Relaxed structures from a DFT study of anatase TiO2 with 2 Ta for Ti and 2 N for O in 8 formula units; lowest arrangement found, stress-free

They can include metastable forms, forms that only their symmetry keeps from distorting, and reference structures, such as a clean host or a free molecule. Many lattices were held, and may come from another functional. Learned potentials proposed many of the starting structures, and made any amorphous part.

A crystal, started in the anatase structure (TaTi3NO7), loosely relaxed in PBEsol with the lattice free:
{"group": "P222_1", "cell": {"a": 5.396, "b": 9.706, "c": 5.39}, "sites": [["N", "2c", 0, 0.4496, 0.75], ["O", "2c", 0, 0.0376, 0.75], ["O", "2d", 0.5, 0.0398, 0.25], ["O", "2d", 0.5, 0.4477, 0.25], ["O", "4e", 0.2474, 0.203, 0.0006], ["O", "4e", 0.256, 0.2868, 0.4986], ["Ta", "2b", 0.243, 0.5, 0.5], ["Ti", "2a", 0.242, 0, 0], ["Ti", "2c", 0, 0.2485, 0.75], ["Ti", "2d", 0.5, 0.2369, 0.25]]}

A crystal, started in the anatase structure (TaTi3NO7), loosely relaxed in PBEsol with the lattice free:
{"group": "C2/m", "cell": {"a": 7.696, "b": 7.543, "c": 9.716, "beta": 90.28}, "sites": [["N", "4i", 0.1294, 0, 0.0865], ["O", "4i", 0.1213, 0.5, 0.0803], ["O", "4i", 0.1222, 0.5, 0.6628], ["O", "4i", 0.1306, 0, 0.662], ["O", "8j", 0.1245, 0.2476, 0.4188], ["O", "8j", 0.125, 0.2514, 0.8253], ["Ta", "4i", 0.1223, 0, 0.8791], ["Ti", "4i", 0.1289, 0.5, 0.8743], ["Ti", "8j", 0.1261, 0.2518, 0.6186]]}

A crystal, started in the anatase structure (TaTi3NO7), loosely relaxed in PBEsol with the lattice free:
{"group": "Cm", "cell": {"a": 7.709, "b": 7.547, "c": 9.713, "beta": 90.18}, "sites": [["N", "2a", 0.0097, 0, 0.7159], ["N", "2a", 0.2552, 0.5, 0.546], ["O", "2a", 0.009, 0.5, 0.7102], ["O", "2a", 0.0113, 0.5, 0.2929], ["O", "2a", 0.0171, 0, 0.2919], ["O", "2a", 0.2586, 0.5, 0.9711], ["O", "2a", 0.264, 0, 0.5487], ["O", "2a", 0.266, 0, 0.9674], ["O", "4b", 0.0101, 0.2513, 0.4557], ["O", "4b", 0.0126, 0.248, 0.0493], ["O", "4b", 0.261, 0.2529, 0.8052], ["O", "4b", 0.2632, 0.2526, 0.2119], ["Ta", "2a", 0.0018, 0, 0.5093], ["Ta", "2a", 0.2585, 0, 0.7579], ["Ti", "2a", 0.0178, 0.5, 0.5038], ["Ti", "2a", 0.2648, 0.5, 0.7481], ["Ti", "4b", 0.0142, 0.2516, 0.2489], ["Ti", "4b", 0.2627, 0.2561, 0.0124]]}

A crystal, started in the anatase structure (2 N, 14 O, 2 Ta and 6 Ti atoms), loosely relaxed in PBEsol with the lattice free:
24
Lattice="3.7832 3.8518 -0.0036 3.7847 -3.8533 -0.0028 0.0079 0.001 -9.6942" pbc="T T T"
Ti 3.783 -3.801 -9.684
Ta 3.806 -0.035 -9.682
N 3.81 -1.948 -9.277
O 3.778 1.939 -9.237
O 3.798 0.019 -7.658
O 7.558 -0.016 -7.661
Ti 3.809 -1.964 -7.369
Ti 3.751 1.951 -7.306
O 1.897 -1.906 -6.862
O 1.896 1.908 -6.851
O 3.806 -1.911 -5.252
O 3.776 1.923 -5.279
Ti 5.67 -1.875 -4.838
Ta 5.693 1.891 -4.837
O 1.882 0.012 -4.388
N 5.698 -0.023 -4.431
O 1.902 -1.907 -2.809
O 5.663 -1.942 -2.812
Ti 1.856 0.025 -2.457
Ti 5.696 -0.039 -2.524
O 3.784 0.02 -2.017
O 3.783 3.834 -2.006
O 1.88 -0.003 -0.43
O 5.693 0.014 -0.407

A crystal, started in the anatase structure (TaTi3NO7), loosely relaxed in PBEsol with the lattice free:
{"group": "P2_1", "cell": {"a": 5.4, "b": 9.694, "c": 5.401, "beta": 91.04}, "sites": [["N", "2a", 0.4976, 0.5429, 0.2567], ["O", "2a", 0.0018, 0.4554, 0.2519], ["O", "2a", 0.002, 0.047, 0.2522], ["O", "2a", 0.2456, 0.7919, 0.0043], ["O", "2a", 0.2479, 0.71, 0.5052], ["O", "2a", 0.2495, 0.2929, 0.5007], ["O", "2a", 0.2507, 0.2098, 0.0026], ["O", "2a", 0.4953, 0.458, 0.7507], ["Ta", "2a", 0.2577, 0.0012, 0.9951], ["Ti", "2a", 0.0039, 0.2463, 0.256], ["Ti", "2a", 0.2566, 0.5008, 0.4968], ["Ti", "2a", 0.4951, 0.7397, 0.2597]]}

A crystal, started in the anatase structure (TaTi3NO7), loosely relaxed in PBEsol with the lattice free:
{"group": "P2", "cell": {"a": 5.399, "b": 5.406, "c": 9.69, "beta": 90.09}, "sites": [["N", "2e", 0.2471, 0.0048, 0.0449], ["O", "2e", 0.0017, 0.7509, 0.7067], ["O", "2e", 0.0021, 0.2545, 0.7871], ["O", "2e", 0.2498, 0.4982, 0.9507], ["O", "2e", 0.2515, 0.4976, 0.5418], ["O", "2e", 0.252, 0.0016, 0.4619], ["O", "2e", 0.4993, 0.2494, 0.2954], ["O", "2e", 0.4998, 0.7459, 0.2117], ["Ta", "1b", 0, 0.7528, 0.5], ["Ta", "1c", 0.5, 0.7602, 0], ["Ti", "1a", 0, 0.243, 0], ["Ti", "1d", 0.5, 0.2446, 0.5], ["Ti", "2e", 0.2465, 0.0074, 0.2396], ["Ti", "2e", 0.2538, 0.492, 0.7517]]}

A crystal, started in the anatase structure (TaTi3NO7), relaxed in r2SCAN+rVV10 with the lattice free:
{"group": "P222_1", "cell": {"a": 5.399, "b": 9.688, "c": 5.395}, "sites": [["N", "2c", 0, 0.45, 0.75], ["O", "2c", 0, 0.0372, 0.75], ["O", "2d", 0.5, 0.0396, 0.25], ["O", "2d", 0.5, 0.4484, 0.25], ["O", "4e", 0.2473, 0.2034, 0.0009], ["O", "4e", 0.2561, 0.2865, 0.4987], ["Ta", "2b", 0.2429, 0.5, 0.5], ["Ti", "2a", 0.2419, 0, 0], ["Ti", "2c", 0, 0.2487, 0.75], ["Ti", "2d", 0.5, 0.2371, 0.25]]}

A crystal, started in the anatase structure (TaTi3NO7), relaxed in LDA with the lattice free:
{"group": "P222_1", "cell": {"a": 5.356, "b": 9.632, "c": 5.35}, "sites": [["N", "2c", 0, 0.4493, 0.75], ["O", "2c", 0, 0.0374, 0.75], ["O", "2d", 0.5, 0.0389, 0.25], ["O", "2d", 0.5, 0.4467, 0.25], ["O", "4e", 0.2472, 0.203, 0.0011], ["O", "4e", 0.2562, 0.286, 0.4991], ["Ta", "2b", 0.2432, 0.5, 0.5], ["Ti", "2a", 0.2428, 0, 0], ["Ti", "2c", 0, 0.2476, 0.75], ["Ti", "2d", 0.5, 0.2366, 0.25]]}
